Relaxed structures: Fm-3m CsF(100) on Immm CsS(011)

8 cells of CsF(100) on 5 of CsS(011), with [01-3] along [31-1]; the film is strained by +4.2% and +0.1% in the plane and −0.7% along its normal. The learned potential PET-MAD placed the film on the substrate, for up to three pairs of terminations. DFT then relaxed up to 6 Å on each side of the interface, with the rest of the substrate held and the rest of the film rigid, and the same atoms of each slab alone.

The interface (96 Cs, 56 F and 40 S atoms), relaxed in r2SCAN+rVV10:
192
Lattice="-7.6976 -5.7597 0 10.2635 -11.5195 0 0 0 53.76" pbc="T T F"
Cs 2.562 -14.729 6.752
Cs -0.004 -8.969 6.752
Cs 5.128 -8.969 6.752
Cs -2.57 -3.21 6.752
Cs 2.562 -3.21 6.752
S -2.573 -11.218 7.255
S 2.559 -11.218 7.255
S 7.69 -11.218 7.255
S -5.139 -5.458 7.255
S -0.007 -5.458 7.255
S -2.573 -9.886 8.901
S 2.559 -9.886 8.901
S 7.691 -9.886 8.901
S -5.139 -4.126 8.901
S -0.007 -4.126 8.901
Cs -0.007 -12.169 9.403
Cs 5.125 -12.169 9.403
Cs -2.573 -6.41 9.403
Cs 2.559 -6.41 9.403
Cs -0.007 -0.65 9.403
Cs -2.566 -10.05 12.399
Cs 2.566 -10.05 12.399
Cs 7.698 -10.05 12.399
Cs -5.132 -4.29 12.399
Cs 0 -4.29 12.399
S 0 -12.334 12.918
S 5.132 -12.334 12.918
S -2.566 -6.574 12.918
S 2.566 -6.574 12.918
S 0 -0.814 12.918
S 2.566 -16.754 14.542
S 0 -10.994 14.542
S 5.132 -10.994 14.542
S -2.566 -5.234 14.542
S 2.566 -5.234 14.542
Cs 2.566 -13.278 15.062
Cs 7.698 -13.278 15.062
Cs -5.132 -7.518 15.062
Cs 0 -7.518 15.062
Cs 5.132 -7.518 15.062
Cs 2.566 -16.904 18.054
Cs 0 -11.144 18.054
Cs 5.132 -11.144 18.054
Cs -2.566 -5.384 18.054
Cs 2.566 -5.384 18.054
S 2.566 -13.428 18.573
S 7.698 -13.428 18.573
S -5.132 -7.668 18.573
S 0 -7.668 18.573
S 5.132 -7.668 18.573
S 2.566 -12.088 20.197
S 7.698 -12.088 20.197
S -5.132 -6.328 20.197
S 0 -6.328 20.197
S 5.132 -6.328 20.197
Cs 0 -14.372 20.717
Cs 5.132 -14.372 20.717
Cs -2.566 -8.613 20.717
Cs 2.566 -8.613 20.717
Cs 0 -2.853 20.717
Cs 2.634 -12.274 23.73
Cs 7.717 -12.323 23.745
Cs -5.143 -6.584 23.7
Cs 0.037 -6.54 23.677
Cs 5.242 -6.498 23.687
S 5.122 -14.582 24.207
S -2.541 -8.84 24.223
S 2.671 -8.79 24.183
S 7.763 -8.778 24.233
S 0.025 -3.097 24.248
S -2.565 -7.497 25.85
S 2.662 -7.448 25.811
S 0.103 -13.252 25.917
S 5.174 -13.321 25.912
S 0.019 -1.808 25.928
Cs -2.622 -4.151 26.237
Cs 2.585 -15.616 26.292
Cs 5.244 -9.658 26.33
Cs 0.135 -9.636 26.294
Cs 2.604 -4.082 26.387
Cs -5.21 -7.404 29.098
Cs -1.15 -6.941 29.085
F -3.354 -4.949 29.126
F 2.717 -17.088 29.176
Cs -0.806 -11.711 29.235
F -3.274 -9.855 29.19
F 0.852 -9.164 29.21
F 5.195 -8.423 29.238
Cs 2.849 -6.599 29.221
F 0.65 -4.503 29.151
Cs -1.535 -2.319 29.219
Cs 4.553 -14.63 29.295
Cs 3.37 -10.8 29.32
Cs 7.827 -9.817 29.285
F 1.853 -13.233 29.434
F 6.111 -12.16 29.388
Cs -2.991 -9.544 32.046
F -0.63 -11.416 32.143
Cs 1.104 -8.877 32.139
F -5.295 -7.616 32.056
F -1.183 -6.992 32.071
F 2.937 -6.382 32.149
Cs -7.655 -5.806 32.147
Cs -3.467 -5.113 32.113
Cs 0.656 -4.444 32.058
F -1.709 -2.583 32.139
F 4.377 -14.866 32.208
Cs 1.859 -13.149 32.241
Cs 6.091 -12.342 32.214
F 3.562 -10.622 32.19
F 7.822 -9.862 32.197
Cs 5.326 -8.167 32.179
Cs 4.292 -14.912 35.101
F 1.886 -13.112 35.101
F 6.056 -12.392 35.101
Cs -0.519 -11.312 35.101
Cs 3.65 -10.592 35.101
Cs 7.82 -9.872 35.101
F -2.925 -9.512 35.101
F 1.245 -8.792 35.101
F 5.414 -8.072 35.101
Cs -5.33 -7.712 35.101
Cs -1.161 -6.992 35.101
Cs 3.009 -6.272 35.101
F -3.566 -5.193 35.101
F 0.603 -4.473 35.101
Cs -1.802 -2.673 35.101
F -0.038 -0.153 35.101
F 4.292 -14.912 38.056
Cs 1.886 -13.112 38.056
Cs 6.056 -12.392 38.056
F -0.519 -11.312 38.056
F 3.65 -10.592 38.056
F 7.82 -9.872 38.056
Cs -2.925 -9.512 38.056
Cs 1.245 -8.792 38.056
Cs 5.414 -8.072 38.056
F -5.33 -7.712 38.056
F -1.161 -6.992 38.056
F 3.009 -6.272 38.056
Cs -3.566 -5.193 38.056
Cs 0.603 -4.473 38.056
F -1.802 -2.673 38.056
Cs -0.038 -0.153 38.056
Cs 4.292 -14.912 41.011
F 1.886 -13.112 41.011
F 6.056 -12.392 41.011
Cs -0.519 -11.312 41.011
Cs 3.65 -10.592 41.011
Cs 7.82 -9.872 41.011
F -2.925 -9.512 41.011
F 1.245 -8.792 41.011
F 5.414 -8.072 41.011
Cs -5.33 -7.712 41.011
Cs -1.161 -6.992 41.011
Cs 3.009 -6.272 41.011
F -3.566 -5.193 41.011
F 0.603 -4.473 41.011
Cs -1.802 -2.673 41.011
F -0.038 -0.153 41.011
F 4.284 -14.912 44.028
Cs 1.895 -13.104 43.973
Cs 6.065 -12.384 43.973
F -0.527 -11.312 44.028
F 3.642 -10.592 44.028
F 7.812 -9.872 44.028
Cs -2.916 -9.504 43.973
Cs 1.254 -8.784 43.973
Cs 5.423 -8.064 43.973
F -5.338 -7.712 44.028
F -1.169 -6.992 44.028
F 3.001 -6.272 44.028
Cs -3.557 -5.184 43.973
Cs 0.612 -4.464 43.973
F -1.81 -2.672 44.028
Cs -0.029 -0.144 43.973
F 1.881 -13.116 46.855
F 6.051 -12.396 46.855
F -2.93 -9.516 46.855
F 1.24 -8.796 46.855
F 5.409 -8.076 46.855
F -3.571 -5.196 46.855
F 0.598 -4.476 46.855
F -0.043 -0.156 46.855
Cs 4.29 -14.912 46.951
Cs -0.521 -11.313 46.951
Cs 3.648 -10.593 46.951
Cs 7.818 -9.873 46.951
Cs -5.332 -7.713 46.951
Cs -1.163 -6.993 46.951
Cs 3.007 -6.273 46.951
Cs -1.804 -2.673 46.951

The strained slab of Fm-3m CsF(100) alone (56 Cs and 56 F atoms), relaxed in r2SCAN+rVV10:
112
Lattice="-7.6976 -5.7597 0 10.2635 -11.5195 0 0 0 32" pbc="T T F"
Cs 4.294 -14.901 7.099
Cs -0.509 -11.309 7.089
Cs 3.661 -10.576 7.098
Cs 7.825 -9.877 7.097
Cs -5.316 -7.702 7.097
Cs -1.147 -6.977 7.096
Cs 3.019 -6.264 7.097
Cs -1.797 -2.673 7.088
F 1.889 -13.113 7.191
F 6.059 -12.386 7.19
F -2.917 -9.512 7.19
F 1.249 -8.789 7.196
F 5.42 -8.069 7.196
F -3.562 -5.185 7.196
F 0.605 -4.469 7.19
F -0.034 -0.154 7.189
F 4.276 -14.897 10.023
F -0.529 -11.305 10.017
F 3.647 -10.581 10.023
F 7.812 -9.865 10.027
F -5.335 -7.705 10.021
F -1.165 -6.975 10.02
F 2.995 -6.258 10.021
F -1.815 -2.659 10.015
Cs 1.886 -13.105 10.085
Cs 6.054 -12.389 10.091
Cs -2.919 -9.515 10.086
Cs 1.234 -8.784 10.087
Cs 5.411 -8.066 10.089
Cs -3.567 -5.186 10.088
Cs 0.604 -4.453 10.091
Cs -0.04 -0.149 10.084
Cs 4.303 -14.913 13.062
F 1.897 -13.113 13.062
F 6.067 -12.393 13.062
Cs -0.508 -11.313 13.062
Cs 3.661 -10.593 13.062
Cs 7.831 -9.873 13.062
F -2.914 -9.513 13.062
F 1.256 -8.793 13.062
F 5.425 -8.073 13.062
Cs -5.319 -7.713 13.062
Cs -1.15 -6.993 13.062
Cs 3.02 -6.273 13.062
F -3.555 -5.193 13.062
F 0.614 -4.473 13.062
Cs -1.791 -2.673 13.062
F -0.027 -0.153 13.062
F 4.303 -14.913 16.017
Cs 1.897 -13.113 16.017
Cs 6.067 -12.393 16.017
F -0.508 -11.313 16.017
F 3.661 -10.593 16.017
F 7.831 -9.873 16.017
Cs -2.914 -9.513 16.017
Cs 1.256 -8.793 16.017
Cs 5.425 -8.073 16.017
F -5.319 -7.713 16.017
F -1.15 -6.993 16.017
F 3.02 -6.273 16.017
Cs -3.555 -5.193 16.017
Cs 0.614 -4.473 16.017
F -1.791 -2.673 16.017
Cs -0.027 -0.153 16.017
Cs 4.303 -14.913 18.972
F 1.897 -13.113 18.972
F 6.067 -12.393 18.972
Cs -0.508 -11.313 18.972
Cs 3.661 -10.593 18.972
Cs 7.831 -9.873 18.972
F -2.914 -9.513 18.972
F 1.256 -8.793 18.972
F 5.425 -8.073 18.972
Cs -5.319 -7.713 18.972
Cs -1.15 -6.993 18.972
Cs 3.02 -6.273 18.972
F -3.555 -5.193 18.972
F 0.614 -4.473 18.972
Cs -1.791 -2.673 18.972
F -0.027 -0.153 18.972
Cs 1.906 -13.104 21.934
Cs 6.076 -12.384 21.934
Cs -2.905 -9.504 21.934
Cs 1.265 -8.784 21.934
Cs 5.434 -8.065 21.934
Cs -3.546 -5.185 21.934
Cs 0.623 -4.465 21.934
Cs -0.018 -0.145 21.934
F 4.295 -14.912 21.989
F -0.516 -11.312 21.989
F 3.653 -10.592 21.989
F 7.823 -9.873 21.989
F -5.327 -7.713 21.989
F -1.158 -6.993 21.989
F 3.012 -6.273 21.989
F -1.799 -2.673 21.989
F 1.892 -13.116 24.817
F 6.062 -12.396 24.817
F -2.919 -9.516 24.817
F 1.251 -8.796 24.817
F 5.42 -8.076 24.817
F -3.56 -5.197 24.817
F 0.609 -4.477 24.817
F -0.032 -0.157 24.817
Cs 4.301 -14.913 24.912
Cs -0.51 -11.313 24.912
Cs 3.659 -10.593 24.912
Cs 7.829 -9.873 24.912
Cs -5.321 -7.714 24.912
Cs -1.152 -6.994 24.912
Cs 3.018 -6.274 24.912
Cs -1.793 -2.674 24.912
